Relaxed structures: P6/mmm LaGa2(10-11) on Pm-3m CoAl(110)

4 cells of LaGa2(10-11) on 9 of CoAl(110), with [1-210] along [2-21]; the film is strained by +3.0% and −1.4% in the plane and −0.4% along its normal. The learned potential PET-MAD placed the film on the substrate, for up to three pairs of terminations. DFT then relaxed up to 6 Å on each side of the interface, with the rest of the substrate held and the rest of the film rigid, and the same atoms of each slab alone.

The interface (54 Al, 54 Co, 40 Ga and 20 La atoms), relaxed in r2SCAN+rVV10:
168
Lattice="2.8165 7.9663 0 -11.266 3.9832 0 0 0 38.4" pbc="T T F"
Al -9.857 3.988 7.148
Al -7.041 3.988 7.148
Al -4.224 3.988 7.148
Al -1.408 3.988 7.148
Al 1.409 3.988 7.148
Al -7.041 7.971 7.148
Al -4.224 7.971 7.148
Al -1.408 7.971 7.148
Al 1.409 7.971 7.148
Co -5.632 1.994 7.306
Co -2.816 1.994 7.306
Co 0.001 1.994 7.306
Co -8.449 5.978 7.306
Co -5.632 5.978 7.306
Co -2.816 5.978 7.306
Co 0.001 5.978 7.306
Co -8.449 9.961 7.306
Co -5.632 9.961 7.306
Co 0 -0.001 9.243
Al -4.225 1.991 9.197
Al -1.408 1.991 9.197
Co -8.449 3.982 9.243
Co -5.633 3.982 9.243
Co -2.816 3.982 9.243
Co 0.001 3.982 9.243
Al -9.858 5.974 9.197
Al -7.041 5.974 9.197
Al -4.225 5.974 9.197
Al -1.408 5.974 9.197
Al 1.408 5.974 9.197
Co -8.449 7.966 9.243
Co -5.633 7.966 9.243
Co -2.816 7.966 9.243
Co 0.001 7.966 9.243
Al -7.041 9.957 9.197
Al -4.225 9.957 9.197
Co -5.633 1.992 11.2
Co -2.816 1.992 11.2
Co 0 1.991 11.2
Al -9.858 3.983 11.191
Al -7.042 3.983 11.191
Al -4.225 3.983 11.191
Al -1.409 3.983 11.191
Al 1.408 3.983 11.191
Co -8.449 5.975 11.2
Co -5.633 5.975 11.2
Co -2.816 5.975 11.2
Co 0 5.975 11.2
Al -7.042 7.966 11.191
Al -4.225 7.966 11.191
Al -1.409 7.966 11.191
Al 1.408 7.966 11.191
Co -8.449 9.958 11.2
Co -5.633 9.958 11.2
Co 0 -0.001 13.193
Al -4.231 1.997 13.194
Al -1.406 1.992 13.182
Co -8.45 3.979 13.201
Co -5.634 3.985 13.198
Co -2.817 3.98 13.193
Co 0.003 3.984 13.183
Al -9.86 5.968 13.191
Al -7.037 5.968 13.196
Al -4.227 5.97 13.191
Al -1.405 5.972 13.191
Al 1.415 5.975 13.185
Co -8.445 7.961 13.19
Co -5.633 7.967 13.191
Co -2.822 7.967 13.185
Co 0.004 7.97 13.184
Al -7.04 9.959 13.207
Al -4.228 9.961 13.19
Co -5.654 1.999 15.165
Co -2.802 2.002 15.158
Co -0.012 1.985 15.161
Al -9.87 3.969 15.228
Al -7.041 3.976 15.231
Al -4.216 3.984 15.23
Al -1.401 3.985 15.193
Co -8.452 5.961 15.158
Co -5.625 5.965 15.181
Co -2.822 5.97 15.154
Co 0.025 5.978 15.162
Al -9.855 7.961 15.176
Al -7.033 7.96 15.196
Al -4.23 7.962 15.195
Al -1.414 7.967 15.157
Al 1.411 7.961 15.203
Co -8.465 9.955 15.178
Co -5.615 9.96 15.198
Al -4.232 1.941 17.11
Co 0.037 3.952 17.115
Al -1.378 5.97 17.11
Co -8.484 7.912 17.119
Co -2.817 7.917 17.103
Co -0.027 7.956 17.104
Co -5.632 3.944 17.207
Co -8.451 3.961 17.219
Co -2.757 3.974 17.224
Al -9.896 5.91 17.164
Al -7.045 5.98 17.179
Co -5.604 7.917 17.158
Co 2.751 7.923 17.208
Al -7.046 9.889 17.159
Al -1.406 2.003 17.257
Al -4.223 5.926 17.27
Al 1.398 5.936 17.397
Al -4.203 9.914 17.408
Ga -7.078 4.279 19.214
Ga -0.929 4.396 19.237
Ga 0.843 8.259 19.24
Ga -5.798 8.547 19.417
La -2.481 7.391 19.746
La -3.892 3.321 19.843
La -8.753 7.356 19.759
La -7.346 11.369 19.872
Ga -5.648 6.161 20.187
Ga -0.752 2.184 20.379
Ga 0.601 6.121 20.435
Ga -4.281 10.174 20.549
Ga -4.097 5.639 22.119
Ga -10.398 5.651 22.174
Ga -8.992 9.603 22.178
Ga -2.604 9.6 22.21
La -7.214 4.526 22.627
La -0.901 4.5 22.609
La -5.836 8.473 22.627
La 0.523 8.47 22.628
Ga -2.618 7.333 23.128
Ga -4.03 3.396 23.167
Ga -8.98 7.368 23.173
Ga -7.546 11.346 23.154
Ga -2.502 2.841 25.02
Ga -7.431 6.824 25.02
Ga -1.094 6.824 25.02
Ga -6.023 10.807 25.02
La -10.566 5.69 25.499
La -4.229 5.69 25.499
La -9.158 9.673 25.499
La -2.82 9.673 25.499
Ga -7.359 4.557 25.976
Ga -1.022 4.557 25.976
Ga -5.951 8.54 25.976
Ga 0.386 8.54 25.976
Ga -5.852 4.024 27.88
Ga 0.485 4.024 27.88
Ga -4.444 8.007 27.88
Ga 1.893 8.007 27.88
La -2.646 2.892 28.227
La -7.574 6.875 28.227
La -1.237 6.875 28.227
La -6.166 10.858 28.227
Ga 0.569 1.753 28.859
Ga -4.36 5.736 28.859
Ga 1.977 5.736 28.859
Ga -2.952 9.719 28.859
Ga -9.043 5.15 30.722
Ga -2.705 5.149 30.722
Ga -7.634 9.133 30.722
Ga -1.297 9.133 30.722
La -5.829 4.013 31.102
La 0.509 4.013 31.102
La -4.42 7.996 31.102
La 1.917 7.996 31.102
Ga -2.351 2.783 31.376
Ga -7.28 6.766 31.376
Ga -0.943 6.766 31.376
Ga -5.872 10.75 31.376

The strained slab of P6/mmm LaGa2(10-11) alone (40 Ga and 20 La atoms), relaxed in r2SCAN+rVV10:
60
Lattice="2.8165 7.9663 0 -11.266 3.9832 0 0 0 25.6" pbc="T T F"
Ga -7.364 4.614 6.824
Ga -1.027 4.614 6.824
Ga -5.956 8.598 6.824
Ga 0.381 8.598 6.824
La -3.913 3.394 7.094
La -8.842 7.378 7.094
La -2.505 7.378 7.094
La -7.434 11.361 7.094
Ga -0.726 2.267 7.575
Ga -5.655 6.25 7.575
Ga 0.683 6.25 7.575
Ga -4.246 10.234 7.575
Ga -10.351 5.671 9.423
Ga -4.014 5.671 9.423
Ga -8.943 9.654 9.423
Ga -2.606 9.654 9.423
La -7.152 4.54 9.99
La -0.815 4.54 9.99
La -5.744 8.523 9.99
La 0.593 8.523 9.99
Ga -4.002 3.426 10.44
Ga -8.931 7.409 10.44
Ga -2.594 7.409 10.44
Ga -7.523 11.392 10.44
Ga -2.472 2.886 12.321
Ga -7.401 6.869 12.321
Ga -1.064 6.869 12.321
Ga -5.993 10.852 12.321
La -10.535 5.735 12.8
La -4.198 5.735 12.8
La -9.127 9.718 12.8
La -2.79 9.718 12.8
Ga -7.329 4.602 13.277
Ga -0.991 4.602 13.277
Ga -5.92 8.585 13.277
Ga 0.417 8.585 13.277
Ga -5.822 4.069 15.181
Ga 0.515 4.069 15.181
Ga -4.414 8.052 15.181
Ga 1.923 8.052 15.181
La -2.615 2.937 15.528
La -7.544 6.92 15.528
La -1.207 6.92 15.528
La -6.136 10.903 15.528
Ga 0.599 1.798 16.16
Ga -4.33 5.781 16.16
Ga 2.007 5.781 16.16
Ga -2.922 9.764 16.16
Ga -9.012 5.195 18.023
Ga -2.675 5.195 18.023
Ga -7.604 9.178 18.023
Ga -1.267 9.178 18.023
La -5.798 4.058 18.403
La 0.539 4.058 18.403
La -4.39 8.041 18.403
La 1.947 8.041 18.403
Ga -2.32 2.828 18.677
Ga -7.249 6.811 18.677
Ga -0.912 6.811 18.677
Ga -5.841 10.795 18.677
